Relaxed structures from a DFT study of a Si dangling bond (backed by three C) near the interface of SiO2 on the polar faces of 4H-SiC

They can include metastable forms and reference structures, such as a clean host or a free molecule. Learned potentials proposed many of the starting structures, and made any amorphous part.

A reaction's end (C91H8O63Si120, charge +1, net moment 1 μB), relaxed in r2SCAN:
282
Lattice="11.0972 0 0 -0.4268 11.089 0 -0.8096 0.6209 25.9901" pbc="T T T"
C 4.058 4.635 0.5
C 4.929 1.634 0.643
C 3.168 7.624 0.621
C 7.958 1.04 0.731
C 0.969 5.301 0.722
C 6.156 6.862 0.695
C 8.273 9.026 0.697
C 10.847 0.111 0.757
C 1.883 2.382 0.754
C 10.01 3.051 0.78
C 7.03 3.889 0.773
C 9.181 6.066 0.81
C 0.18 8.288 0.797
C 5.301 9.815 0.778
C 2.315 10.559 0.751
Si 3.623 2.899 1.225
Si 2.751 5.853 1.161
Si 6.593 2.174 1.34
Si 5.736 5.13 1.285
Si 7.851 7.32 1.344
Si 4.875 8.084 1.324
Si 1.893 8.817 1.332
Si 7.031 10.32 1.262
Si 1.456 0.661 1.369
Si 0.602 3.579 1.375
Si 8.735 4.316 1.383
Si -0.228 6.584 1.427
Si 9.98 9.499 1.368
Si 4.03 11.042 1.352
Si 9.63 1.364 1.487
C 2.748 5.842 3.123
C 6.593 2.151 3.232
C 3.617 2.899 3.159
C 5.727 5.111 3.191
C 7.873 7.318 3.231
C 4.876 8.071 3.213
C 1.902 8.804 3.225
C 7.032 10.311 3.189
C 4.032 11.036 3.235
C 1.465 0.669 3.254
C 9.599 1.389 3.326
C 0.615 3.609 3.258
C 8.733 4.356 3.261
C -0.224 6.571 3.285
C 9.997 9.521 3.254
Si 3.182 1.178 3.845
Si 5.307 3.387 3.833
Si 2.336 4.125 3.814
Si 7.436 5.593 3.847
Si 4.446 6.339 3.815
Si 1.493 7.072 3.842
Si 6.59 8.57 3.828
Si 6.168 0.43 3.852
Si 0.207 1.896 3.913
Si 8.296 2.632 3.884
Si 10.442 4.843 3.886
Si 9.579 7.804 3.879
Si 3.604 9.307 3.854
Si 0.617 10.026 3.868
Si 8.725 10.752 3.891
C 5.311 3.381 5.741
C 2.337 4.124 5.735
C 7.44 5.595 5.748
C 4.452 6.341 5.727
C 1.488 7.073 5.745
C 6.59 8.565 5.735
C 6.168 0.421 5.751
C 3.182 1.172 5.752
C 0.198 1.898 5.794
C 8.295 2.634 5.773
C 10.439 4.849 5.772
C 9.583 7.808 5.768
C 3.604 9.305 5.754
C 0.62 10.03 5.767
C 8.724 10.759 5.779
Si 1.481 0.668 6.391
Si 9.579 1.401 6.387
Si 6.584 2.142 6.374
Si 3.61 2.891 6.374
Si 0.633 3.627 6.382
Si 8.726 4.362 6.372
Si 5.729 5.108 6.355
Si 2.758 5.844 6.37
Si -0.221 6.578 6.368
Si 7.866 7.327 6.357
Si 4.881 8.068 6.357
Si 1.904 8.799 6.379
Si 10.011 9.533 6.387
Si 7.013 10.281 6.384
Si 4.035 11.028 6.379
C 7.866 7.332 8.247
C 1.48 0.67 8.285
C 9.579 1.403 8.274
C 6.582 2.136 8.269
C 3.612 2.884 8.279
C 0.634 3.627 8.276
C 8.728 4.361 8.261
C 5.727 5.109 8.253
C 2.754 5.844 8.273
C -0.221 6.581 8.256
C 4.882 8.069 8.257
C 1.903 8.798 8.276
C 10.014 9.538 8.277
C 7.012 10.286 8.28
C 4.034 11.026 8.283
Si 9.16 6.105 8.843
Si 7.873 0.922 8.911
Si 4.884 1.655 8.936
Si 1.911 2.397 8.915
Si 10.023 3.122 8.879
Si 7.003 3.862 8.853
Si 4.022 4.607 8.896
Si 1.049 5.349 8.907
Si 6.157 6.84 8.866
Si 3.184 7.569 8.904
Si 0.196 8.3 8.899
Si 8.298 9.058 8.883
Si 5.306 9.789 8.909
Si 2.332 10.524 8.908
Si -0.659 11.268 8.899
C 6.996 3.859 10.732
C 9.154 6.11 10.72
C 7.879 0.927 10.824
C 1.914 2.402 10.821
C 10.026 3.119 10.78
C 4.013 4.607 10.808
C 1.048 5.344 10.821
C 6.156 6.842 10.768
C 3.188 7.57 10.815
C 0.191 8.288 10.8
C 8.299 9.07 10.783
C 5.308 9.79 10.819
C 2.331 10.522 10.8
C -0.659 11.272 10.792
C 4.888 1.656 10.879
Si 8.718 4.369 11.228
Si 5.728 5.101 11.323
Si 7.874 7.342 11.323
Si 1.48 0.67 11.406
Si 9.593 1.405 11.449
Si 0.626 3.616 11.448
Si 2.753 5.852 11.449
Si -0.251 6.555 11.42
Si 1.896 8.801 11.419
Si 10.021 9.544 11.395
Si 7.012 10.292 11.434
Si 6.615 2.158 11.47
Si 3.602 2.897 11.501
Si 4.888 8.075 11.452
Si 4.021 11 11.48
C 8.688 4.391 13.056
C 5.737 5.105 13.223
C 7.875 7.344 13.249
C 1.49 0.667 13.263
C -0.282 6.508 13.343
C 1.877 8.797 13.295
C 10.02 9.539 13.268
C 7.016 10.296 13.324
C 9.612 1.409 13.39
C 6.651 2.174 13.421
C 0.611 3.598 13.363
C 2.767 5.866 13.359
C 4.902 8.072 13.396
C 4.022 10.984 13.403
C 3.606 2.924 13.477
Si 7.451 5.61 13.469
Si 10.309 4.732 13.927
Si 4.504 6.334 13.921
Si 1.422 7.083 13.917
Si 9.603 7.806 13.86
Si 0.623 10.042 13.892
Si 8.736 10.756 13.925
Si 6.163 0.428 13.982
Si 3.17 1.144 13.972
Si 0.244 1.857 13.986
Si 8.426 2.769 13.967
Si 5.372 3.411 13.972
Si 2.26 4.192 14.041
Si 6.622 8.576 13.963
Si 3.545 9.229 14.042
C 9.359 3.805 15.313
H 1.271 7.168 15.363
O 4.792 6.177 15.535
O 9.489 7.919 15.483
O 0.671 10.206 15.537
O 6.053 0.416 15.593
O 2.961 1.02 15.6
O 0.437 1.65 15.645
O 5.616 3.688 15.579
O 1.954 4.492 15.646
O 6.964 8.572 15.585
O 8.732 10.509 15.558
O 3.328 8.938 15.655
Si 8.46 9.006 16.142
Si 1.534 0.539 16.232
H 9.275 3.935 16.386
Si 5.193 4.942 16.524
H 10.383 1.751 17.108
Si 2.389 5.123 17.092
O 2.453 6.739 17.092
Si 3.079 8.242 17.124
Si 6.214 0.733 17.16
O 7.442 1.769 17.315
O 3.872 4.533 17.351
O 4.873 1.446 17.739
O 6.256 5.329 17.664
O 8.732 8.95 17.703
O 4.544 8.169 17.787
O 1.222 11.501 17.829
O 6.078 10.391 17.873
O 10.003 1.521 17.967
O 2.088 9.103 18.068
O 1.502 4.574 18.322
Si 8.589 2.14 18.4
O 8.699 3.767 18.519
O 8.938 6.473 18.694
Si 5.571 9.057 18.653
Si 8.382 7.978 18.95
Si 1.473 10.323 18.948
Si 4.552 2.212 19.14
O 6.77 8.056 19.062
O 2.992 2.603 19.273
Si 5.873 5.045 19.262
O 5.492 3.483 19.375
Si 8.692 5.072 19.49
O 0.055 10.013 19.642
Si 1.879 3.7 19.656
H 4.807 5.921 19.736
O 8.136 1.441 19.784
O 4.833 9.548 19.986
O 7.217 5.232 20.142
O 0.522 2.996 20.19
O 2.497 10.675 20.172
O 4.97 1.161 20.285
O 9.049 8.581 20.275
O 9.796 4.864 20.64
Si 4.051 10.768 20.678
Si 10.088 9.691 20.819
O 2.431 4.654 20.873
Si 8.659 1.161 21.285
Si -0.519 3.599 21.294
O 9.244 10.982 21.306
O 9.517 2.472 21.721
O 1.048 6.701 21.747
O -0.228 9.03 22.073
O 7.345 0.93 22.219
Si 1.648 5.252 22.173
O 4.513 10.673 22.226
O 0.408 4.218 22.492
Si 0.194 7.64 22.755
Si 5.617 11.523 23.075
O 9.964 6.799 23.199
O 2.53 5.516 23.504
O 5.217 1.571 23.837
O 1.142 7.916 24.045
O 8.831 4.463 24.095
O 4.104 3.702 24.22
O 9.764 2.035 24.312
O 5.08 5.989 24.309
O 3.937 8.183 24.265
O 6.679 8.244 24.275
O 2.387 10.117 24.33
O 8.704 10.378 24.328
O 6.153 10.648 24.311
O -0.004 11.236 24.328
O 2.616 1.586 24.363
Si 9.589 5.88 24.467
Si 3.677 5.179 24.602
Si 4.069 2.207 24.748
Si 5.321 7.513 24.815
Si 2.441 8.562 24.76
Si 7.314 9.669 24.832
Si 1.496 11.319 24.897
Si 9.63 11.627 24.881
Si 8.796 3.124 25.04
O 7.444 2.14 25.323
O -0.094 5.664 25.282
O 8.549 6.766 25.352
H 0.992 3.015 25.648
H 6.253 4.499 25.668
H -0.65 8.862 25.692
H 4.459 10.446 25.676

A reaction's end (C91H8O63Si120, charge +1, net moment 1 μB), relaxed in r2SCAN:
282
Lattice="11.0972 0 0 -0.4268 11.089 0 -0.8096 0.6209 25.9901" pbc="T T T"
C 4.064 4.633 0.499
C 4.934 1.633 0.643
C 3.174 7.623 0.622
C 7.964 1.038 0.731
C 0.976 5.299 0.722
C 6.162 6.861 0.695
C 8.279 9.025 0.696
C 10.854 0.109 0.757
C 1.889 2.38 0.754
C 10.017 3.048 0.779
C 7.036 3.887 0.772
C 9.187 6.064 0.81
C 0.187 8.287 0.798
C 5.307 9.814 0.779
C 2.321 10.557 0.753
Si 3.629 2.897 1.226
Si 2.758 5.851 1.162
Si 6.599 2.172 1.339
Si 5.742 5.128 1.285
Si 7.857 7.319 1.344
Si 4.881 8.083 1.325
Si 1.9 8.816 1.335
Si 7.037 10.318 1.262
Si 1.462 0.658 1.37
Si 0.609 3.577 1.375
Si 8.741 4.315 1.382
Si -0.221 6.583 1.428
Si 9.986 9.497 1.368
Si 4.037 11.04 1.354
Si 9.637 1.362 1.487
C 2.755 5.841 3.122
C 6.599 2.149 3.231
C 3.624 2.897 3.159
C 5.734 5.11 3.191
C 7.881 7.317 3.231
C 4.883 8.07 3.214
C 1.91 8.803 3.228
C 7.039 10.309 3.188
C 4.039 11.033 3.237
C 1.473 0.666 3.255
C 9.606 1.385 3.326
C 0.623 3.607 3.258
C 8.741 4.354 3.259
C -0.216 6.57 3.286
C 10.005 9.518 3.255
Si 3.189 1.177 3.847
Si 5.315 3.385 3.833
Si 2.345 4.124 3.812
Si 7.443 5.592 3.847
Si 4.453 6.339 3.816
Si 1.502 7.07 3.844
Si 6.597 8.568 3.83
Si 6.176 0.426 3.852
Si 0.215 1.894 3.912
Si 8.303 2.631 3.882
Si 10.45 4.842 3.885
Si 9.587 7.802 3.882
Si 3.611 9.304 3.857
Si 0.624 10.024 3.872
Si 8.732 10.748 3.891
C 5.319 3.38 5.74
C 2.348 4.125 5.732
C 7.449 5.594 5.746
C 4.46 6.341 5.727
C 1.499 7.072 5.748
C 6.597 8.562 5.737
C 6.177 0.415 5.751
C 3.19 1.171 5.755
C 0.207 1.897 5.792
C 8.303 2.631 5.769
C 10.449 4.849 5.771
C 9.591 7.805 5.772
C 3.613 9.301 5.759
C 0.628 10.028 5.773
C 8.732 10.752 5.779
Si 1.488 0.668 6.394
Si 9.585 1.394 6.379
Si 6.592 2.137 6.369
Si 3.619 2.892 6.376
Si 0.646 3.628 6.375
Si 8.734 4.361 6.368
Si 5.736 5.11 6.354
Si 2.768 5.843 6.376
Si -0.21 6.577 6.369
Si 7.872 7.325 6.361
Si 4.891 8.065 6.365
Si 1.913 8.796 6.385
Si 10.018 9.529 6.396
Si 7.022 10.276 6.389
Si 4.043 11.025 6.381
C 5.735 5.113 8.245
C 7.873 7.331 8.248
C 1.486 0.672 8.29
C 9.584 1.392 8.259
C 6.588 2.129 8.26
C 3.62 2.888 8.282
C 0.651 3.63 8.263
C 8.739 4.36 8.257
C 2.766 5.843 8.285
C -0.205 6.582 8.258
C 4.895 8.064 8.268
C 1.912 8.797 8.287
C 10.021 9.534 8.291
C 7.023 10.279 8.288
C 4.042 11.021 8.284
Si 10.046 3.106 8.846
Si 6.999 3.859 8.834
Si 9.172 6.114 8.836
Si 7.88 0.918 8.91
Si 4.888 1.653 8.929
Si 1.918 2.401 8.916
Si 4.043 4.609 8.912
Si 1.062 5.347 8.909
Si 6.173 6.833 8.889
Si 3.198 7.568 8.915
Si 0.206 8.299 8.909
Si 8.304 9.047 8.905
Si 5.316 9.786 8.917
Si 2.339 10.526 8.909
Si -0.656 11.268 8.903
C 10.057 3.095 10.718
C 6.993 3.851 10.693
C 9.176 6.115 10.705
C 7.881 0.925 10.829
C 1.916 2.411 10.832
C 4.05 4.611 10.825
C 1.064 5.34 10.841
C 6.178 6.833 10.796
C 3.204 7.572 10.829
C 0.201 8.289 10.827
C 8.304 9.047 10.81
C 5.316 9.79 10.828
C 2.334 10.53 10.802
C -0.659 11.277 10.8
C 4.882 1.655 10.863
Si 8.738 4.347 11.103
Si 1.481 0.677 11.407
Si 9.59 1.421 11.447
Si 6.602 2.164 11.44
Si 0.612 3.614 11.443
Si 5.781 5.096 11.392
Si -0.239 6.546 11.403
Si 7.891 7.304 11.4
Si 1.915 8.807 11.423
Si 10.018 9.554 11.402
Si 7.024 10.283 11.445
Si 3.608 2.906 11.497
Si 2.785 5.848 11.455
Si 4.913 8.069 11.466
Si 4.029 11.005 11.475
C 8.722 4.319 12.838
C 1.487 0.682 13.268
C 5.833 5.084 13.28
C 7.923 7.272 13.311
C 1.92 8.847 13.303
C 10.024 9.603 13.275
C 7.025 10.285 13.338
C 9.579 1.456 13.438
C 6.593 2.175 13.383
C 0.578 3.608 13.414
C 2.82 5.856 13.362
C -0.209 6.678 13.368
C 4.932 8.069 13.413
C 4.029 11.002 13.398
C 3.58 2.931 13.468
Si 7.64 5.436 13.82
Si 8.297 2.822 13.881
Si 10.125 4.504 13.925
Si 4.586 6.313 13.933
Si 1.561 7.141 13.923
Si 9.579 7.913 13.876
Si 0.634 10.065 13.904
Si 6.166 0.428 13.974
Si 3.17 1.158 13.975
Si 0.233 1.844 14.005
Si 5.336 3.425 13.982
Si 6.666 8.537 13.983
Si 3.593 9.259 14.047
Si 8.722 10.794 13.951
Si 2.259 4.202 14.058
H -0.365 6.086 14.329
C 8.674 4.311 15.191
O 9.539 7.986 15.506
O 0.677 10.221 15.548
O 6.052 0.449 15.584
O 2.956 1.039 15.604
O 5.484 3.648 15.612
O 4.827 6.201 15.557
O 6.987 8.576 15.615
O 8.727 10.541 15.583
O 0.429 1.659 15.662
O 1.954 4.479 15.66
O 3.351 9.015 15.663
Si 1.537 0.552 16.248
Si 8.472 9.038 16.172
H 8.669 4.32 16.277
Si 5.176 4.948 16.54
O 2.352 6.802 16.933
H 10.383 1.757 17.121
Si 2.357 5.186 17.079
Si 3.046 8.273 17.095
Si 6.199 0.74 17.157
O 7.429 1.774 17.326
O 3.846 4.658 17.404
O 4.86 1.447 17.745
O 6.269 5.291 17.668
O 8.734 8.975 17.734
O 4.492 8.144 17.797
O 6.041 10.38 17.844
O 1.215 11.512 17.844
O 9.99 1.519 17.97
O 2.061 9.112 18.063
O 1.477 4.654 18.325
Si 8.582 2.151 18.401
O 8.708 3.777 18.513
Si 5.535 9.05 18.635
O 8.921 6.487 18.7
Si 8.359 7.989 18.962
O 6.744 8.058 19.043
Si 1.45 10.323 18.958
Si 4.523 2.221 19.137
O 2.965 2.64 19.224
Si 5.87 5.04 19.267
O 5.468 3.484 19.388
Si 8.688 5.079 19.489
Si 1.866 3.743 19.635
O 0.027 10.006 19.638
H 4.819 5.934 19.739
O 8.128 1.456 19.788
O 4.811 9.563 19.967
O 7.215 5.221 20.147
O 0.514 3.028 20.167
O 2.469 10.661 20.188
O 4.912 1.176 20.295
O 9.01 8.588 20.298
O 9.79 4.88 20.642
Si 4.027 10.769 20.68
Si 10.067 9.691 20.825
O 2.434 4.67 20.864
Si 8.657 1.174 21.287
Si -0.52 3.614 21.287
O 9.238 10.992 21.31
O 9.522 2.482 21.716
O 1.052 6.71 21.747
O -0.238 9.031 22.073
O 7.341 0.942 22.219
Si 1.653 5.26 22.169
O 4.517 10.668 22.22
O 0.414 4.225 22.484
Si 0.194 7.644 22.756
Si 5.617 11.521 23.073
O 9.968 6.798 23.2
O 2.536 5.518 23.501
O 5.215 1.565 23.838
O 1.144 7.923 24.044
O 8.838 4.461 24.095
O 4.106 3.7 24.218
O 9.77 2.031 24.31
O 5.086 5.987 24.308
O 3.941 8.18 24.264
O 6.684 8.241 24.275
O 2.396 10.119 24.331
O 8.709 10.376 24.327
O 6.158 10.645 24.304
O 0.001 11.231 24.329
O 2.616 1.587 24.366
Si 9.595 5.878 24.468
Si 3.682 5.178 24.601
Si 4.07 2.206 24.749
Si 5.326 7.511 24.815
Si 2.447 8.562 24.76
Si 7.319 9.667 24.831
Si 1.501 11.318 24.898
Si 9.635 11.624 24.88
Si 8.802 3.121 25.039
O 7.451 2.137 25.322
O -0.088 5.664 25.282
O 8.555 6.765 25.353
H 0.998 3.012 25.649
H 6.259 4.496 25.667
H -0.642 8.86 25.693
H 4.465 10.446 25.676

A reaction's end (C91H8O63Si120, charge +1, net moment 1 μB), relaxed in r2SCAN:
282
Lattice="11.0972 0 0 -0.4268 11.089 0 -0.8096 0.6209 25.9901" pbc="T T T"
C 4.058 4.637 0.5
C 4.929 1.637 0.642
C 3.168 7.627 0.622
C 7.957 1.043 0.731
C 0.968 5.303 0.721
C 6.155 6.865 0.695
C 8.274 9.03 0.697
C 10.848 0.114 0.757
C 1.883 2.384 0.754
C 10.01 3.053 0.78
C 7.03 3.892 0.773
C 9.181 6.069 0.809
C 0.18 8.291 0.798
C 5.301 9.818 0.778
C 2.314 10.562 0.751
Si 3.623 2.901 1.224
Si 2.751 5.855 1.16
Si 6.592 2.177 1.34
Si 5.735 5.133 1.285
Si 7.851 7.324 1.343
Si 4.874 8.087 1.324
Si 1.893 8.82 1.333
Si 7.031 10.323 1.261
Si 1.456 0.663 1.37
Si 0.602 3.581 1.374
Si 8.735 4.319 1.382
Si -0.228 6.587 1.427
Si 9.979 9.502 1.369
Si 4.03 11.045 1.352
Si 9.63 1.367 1.487
C 2.747 5.845 3.123
C 6.591 2.154 3.232
C 3.616 2.901 3.159
C 5.725 5.114 3.191
C 7.873 7.321 3.23
C 4.875 8.074 3.212
C 1.902 8.807 3.227
C 7.031 10.314 3.188
C 4.031 11.038 3.236
C 1.465 0.671 3.255
C 9.598 1.391 3.327
C 0.615 3.611 3.259
C 8.732 4.359 3.26
C -0.225 6.574 3.285
C 9.996 9.524 3.255
Si 3.181 1.18 3.847
Si 5.306 3.389 3.833
Si 2.336 4.127 3.813
Si 7.434 5.597 3.846
Si 4.445 6.343 3.814
Si 1.494 7.074 3.842
Si 6.588 8.573 3.827
Si 6.167 0.431 3.852
Si 0.207 1.898 3.912
Si 8.295 2.635 3.882
Si 10.442 4.846 3.884
Si 9.579 7.807 3.88
Si 3.603 9.309 3.855
Si 0.616 10.029 3.871
Si 8.723 10.754 3.891
C 5.308 3.383 5.742
C 2.337 4.127 5.735
C 7.438 5.599 5.746
C 4.45 6.345 5.726
C 1.489 7.076 5.746
C 6.587 8.568 5.734
C 6.166 0.421 5.752
C 3.18 1.175 5.756
C 0.197 1.9 5.795
C 8.293 2.635 5.772
C 10.439 4.852 5.771
C 9.581 7.811 5.769
C 3.604 9.306 5.755
C 0.619 10.032 5.771
C 8.721 10.76 5.78
Si 1.479 0.67 6.397
Si 9.576 1.401 6.383
Si 6.581 2.141 6.371
Si 3.608 2.894 6.379
Si 0.633 3.63 6.378
Si 8.723 4.365 6.364
Si 5.725 5.113 6.353
Si 2.758 5.847 6.375
Si -0.22 6.583 6.365
Si 7.862 7.331 6.355
Si 4.88 8.07 6.362
Si 1.905 8.801 6.382
Si 10.009 9.536 6.392
Si 7.011 10.282 6.388
Si 4.033 11.028 6.382
C 5.722 5.115 8.248
C 7.86 7.337 8.242
C 1.477 0.673 8.293
C 9.574 1.4 8.272
C 6.577 2.132 8.267
C 3.608 2.888 8.285
C 0.636 3.631 8.273
C 8.725 4.365 8.258
C 2.755 5.846 8.279
C -0.217 6.586 8.253
C 4.882 8.069 8.263
C 1.905 8.801 8.278
C 10.009 9.541 8.282
C 7.011 10.284 8.286
C 4.032 11.024 8.285
Si 6.986 3.863 8.832
Si 9.159 6.123 8.821
Si 7.869 0.919 8.916
Si 4.876 1.653 8.936
Si 1.908 2.401 8.924
Si 10.028 3.118 8.852
Si 4.026 4.61 8.912
Si 1.052 5.352 8.911
Si 6.158 6.839 8.881
Si 3.185 7.57 8.913
Si 0.197 8.308 8.899
Si 8.295 9.055 8.898
Si 5.305 9.788 8.918
Si 2.33 10.525 8.914
Si -0.663 11.269 8.909
C 6.981 3.853 10.706
C 9.158 6.125 10.693
C 7.876 0.923 10.831
C 1.906 2.409 10.835
C 10.038 3.108 10.757
C 4.03 4.609 10.824
C 1.051 5.345 10.826
C 6.161 6.835 10.784
C 3.19 7.569 10.824
C 0.193 8.299 10.794
C 8.296 9.053 10.797
C 5.308 9.786 10.827
C 2.326 10.525 10.806
C -0.667 11.277 10.805
C 4.877 1.652 10.87
Si 8.709 4.38 11.072
Si 1.474 0.673 11.418
Si 5.752 5.102 11.378
Si -0.248 6.569 11.4
Si 7.872 7.318 11.378
Si 1.897 8.802 11.425
Si 10.014 9.543 11.403
Si 7.016 10.279 11.445
Si 9.584 1.411 11.463
Si 6.599 2.154 11.453
Si 3.6 2.901 11.507
Si 0.619 3.625 11.466
Si 2.764 5.848 11.46
Si 4.895 8.066 11.466
Si 4.019 10.997 11.484
C 8.77 4.301 12.858
C 1.482 0.672 13.275
C 5.812 5.075 13.261
C -0.278 6.53 13.305
C 7.903 7.271 13.279
C 1.88 8.793 13.301
C 10.02 9.548 13.274
C 7.023 10.274 13.334
C 9.595 1.431 13.441
C 6.62 2.165 13.387
C 0.585 3.613 13.418
C 2.787 5.856 13.368
C 4.919 8.053 13.409
C 4.021 10.975 13.406
C 3.592 2.917 13.473
Si 7.594 5.473 13.745
Si 10.259 4.791 13.843
Si 8.354 2.809 13.876
Si 4.55 6.303 13.932
Si 1.431 7.074 13.912
Si 9.602 7.81 13.861
Si 0.622 10.04 13.902
Si 8.732 10.757 13.945
Si 6.166 0.413 13.977
Si 3.168 1.14 13.977
Si 0.238 1.861 14.011
Si 5.353 3.405 13.975
Si 6.655 8.529 13.974
Si 3.556 9.213 14.047
Si 2.263 4.191 14.062
C 8.734 4.383 15.045
H 1.256 7.143 15.357
O 9.53 7.93 15.489
O 0.673 10.21 15.546
O 6.059 0.424 15.588
O 2.963 1.021 15.606
O 5.542 3.631 15.597
O 4.805 6.158 15.553
O 6.99 8.552 15.601
O 8.736 10.508 15.574
O 0.439 1.657 15.667
O 1.989 4.479 15.67
O 3.328 8.934 15.659
H 8.622 4.501 16.13
Si 1.54 0.539 16.244
Si 8.485 8.999 16.15
Si 5.194 4.913 16.533
H 10.424 1.757 17.133
Si 2.401 5.126 17.114
O 2.449 6.742 17.097
Si 3.084 8.24 17.128
Si 6.231 0.736 17.155
O 7.463 1.771 17.298
O 3.884 4.556 17.404
O 4.895 1.445 17.749
O 6.286 5.285 17.654
O 8.758 8.956 17.712
O 4.551 8.17 17.788
O 1.233 11.502 17.84
O 6.093 10.391 17.865
O 10.017 1.511 17.975
O 2.095 9.102 18.072
O 1.505 4.57 18.337
Si 8.607 2.154 18.38
O 8.733 3.782 18.46
Si 5.586 9.056 18.645
O 8.962 6.478 18.679
Si 8.398 7.977 18.948
O 6.785 8.052 19.049
Si 1.482 10.319 18.956
Si 4.57 2.207 19.15
O 3.01 2.602 19.282
Si 5.903 5.031 19.257
O 5.511 3.474 19.397
Si 8.725 5.067 19.458
O 0.063 10.011 19.649
Si 1.894 3.695 19.666
H 4.851 5.923 19.732
O 8.14 1.484 19.777
O 4.855 9.547 19.983
O 7.256 5.216 20.125
O 0.548 2.974 20.206
O 2.51 10.664 20.178
O 4.98 1.154 20.295
O 9.057 8.572 20.281
O 9.827 4.848 20.607
Si 4.064 10.758 20.68
Si 10.088 9.693 20.818
O 2.438 4.657 20.88
Si 8.66 1.173 21.274
Si -0.504 3.591 21.291
O 9.235 10.985 21.286
O 9.528 2.472 21.727
O 1.05 6.708 21.749
O -0.233 9.039 22.081
O 7.347 0.936 22.21
Si 1.65 5.258 22.174
O 4.525 10.66 22.229
O 0.41 4.225 22.492
Si 0.192 7.646 22.756
Si 5.622 11.526 23.07
O 9.963 6.801 23.197
O 2.529 5.522 23.508
O 5.216 1.573 23.828
O 1.138 7.92 24.048
O 8.828 4.466 24.097
O 4.105 3.705 24.22
O 9.762 2.037 24.314
O 5.081 5.992 24.31
O 3.935 8.185 24.265
O 6.677 8.25 24.275
O 2.387 10.12 24.33
O 8.709 10.378 24.329
O 6.161 10.661 24.312
O -0.003 11.242 24.328
O 2.616 1.59 24.363
Si 9.588 5.883 24.466
Si 3.678 5.182 24.601
Si 4.071 2.209 24.744
Si 5.32 7.517 24.814
Si 2.439 8.565 24.76
Si 7.316 9.674 24.831
Si 1.497 11.323 24.896
Si 9.63 11.63 24.88
Si 8.794 3.127 25.04
O 7.441 2.146 25.324
O -0.096 5.666 25.282
O 8.549 6.771 25.351
H 0.991 3.017 25.648
H 6.252 4.501 25.668
H -0.65 8.865 25.692
H 4.459 10.45 25.675
